Relaxed crystal structures

NdAl3(BO3)4 (R32), relaxed in r2SCAN:
{"group": "R32", "cell": {"a": 9.334, "c": 7.304}, "sites": [["Nd", "3a", 0, 0, 0], ["Al", "9d", 0.4436, 0, 0], ["B", "3b", 0, 0, 0.5], ["B", "9e", 0.5589, 0, 0.5], ["O", "9e", 0.1487, 0, 0.5], ["O", "9e", 0.4101, 0, 0.5], ["O", "18f", 0.034, 0.8133, 0.1927]]}

NdIn3(BO3)4 (R32), relaxed in r2SCAN:
{"group": "R32", "cell": {"a": 9.905, "c": 8.078}, "sites": [["Nd", "3a", 0, 0, 0], ["In", "9d", 0.4578, 0, 0], ["B", "3b", 0, 0, 0.5], ["B", "9e", 0.5454, 0, 0.5], ["O", "9e", 0.1386, 0, 0.5], ["O", "9e", 0.4067, 0, 0.5], ["O", "18f", 0.0137, 0.8082, 0.1766]]}
